Relaxed structures: Fm-3m Ar(100) on P4/nmm WO3(001)

2 cells of Ar(100) on 1 of WO3(001), with [010] along [100]; the film is strained by +2.4% and +2.4% in the plane and −3.6% along its normal. The learned potential PET-MAD placed the film on the substrate, for up to three pairs of terminations. DFT then relaxed up to 6 Å on each side of the interface, with the rest of the substrate held and the rest of the film rigid, and the same atoms of each slab alone.

The interface (Ar14O36W12), relaxed in r2SCAN+rVV10:
62
Lattice="5.3025 0 0 0 5.3025 0 0 0 56" pbc="T T F"
O 0 2.65 7.276
W 0.006 2.653 8.961
O 1.351 1.299 9.236
O 3.949 1.298 9.237
O 1.346 4.006 9.226
O 3.942 3.998 9.226
W 2.656 0.001 9.652
O 5.3 2.655 11.284
O 2.653 5.3 11.369
W 0 2.651 13.038
O 1.326 1.326 13.295
O 3.977 1.326 13.295
O 1.326 3.977 13.295
O 3.977 3.977 13.295
W 2.651 0 13.551
O 0 2.651 15.205
O 2.651 0 15.304
W 0 2.651 16.959
O 1.326 1.326 17.215
O 3.977 1.326 17.215
O 1.326 3.977 17.215
O 3.977 3.977 17.215
W 2.651 0 17.472
O 0 2.651 19.126
O 2.651 0 19.225
W 0 2.651 20.879
O 1.326 1.326 21.135
O 3.977 1.326 21.135
O 1.326 3.977 21.135
O 3.977 3.977 21.135
W 2.651 0 21.392
O 0 2.651 23.046
O 2.651 0 23.145
W 0 2.651 24.799
O 1.326 1.326 25.056
O 3.977 1.326 25.056
O 1.326 3.977 25.056
O 3.977 3.977 25.056
W 2.651 0 25.344
O 5.298 2.651 26.989
O 2.652 0 27.088
W 0.012 2.648 28.715
O 1.282 1.342 29.122
O 3.986 1.36 29.142
O 1.287 3.956 29.125
O 3.994 3.951 29.146
W 2.667 5.299 29.408
O 2.638 0 31.091
Ar 5.289 0.003 32.678
Ar 2.644 2.668 32.674
Ar 2.639 0.003 35.177
Ar 5.293 2.654 35.199
Ar 5.296 0.002 37.711
Ar 2.645 2.653 37.711
Ar 2.645 0.002 40.207
Ar 5.296 2.653 40.207
Ar 5.296 0.002 42.703
Ar 2.645 2.653 42.703
Ar 5.289 2.64 45.328
Ar 2.638 5.292 45.328
Ar 2.633 2.639 47.99
Ar 5.284 5.29 47.99

The strained slab of Fm-3m Ar(100) alone (Ar14), relaxed in r2SCAN+rVV10:
14
Lattice="5.3025 0 0 0 5.3025 0 0 0 28.8" pbc="T T F"
Ar 2.655 2.647 6.616
Ar 0.004 5.298 6.616
Ar 0.009 2.649 9.279
Ar 2.66 5.301 9.279
Ar 0.016 0.01 11.905
Ar 2.667 2.661 11.905
Ar 2.667 0.01 14.401
Ar 0.016 2.661 14.401
Ar 0.016 0.01 16.897
Ar 2.667 2.661 16.897
Ar 0.009 2.648 19.522
Ar 2.66 5.3 19.522
Ar 2.655 2.647 22.184
Ar 0.004 5.298 22.184
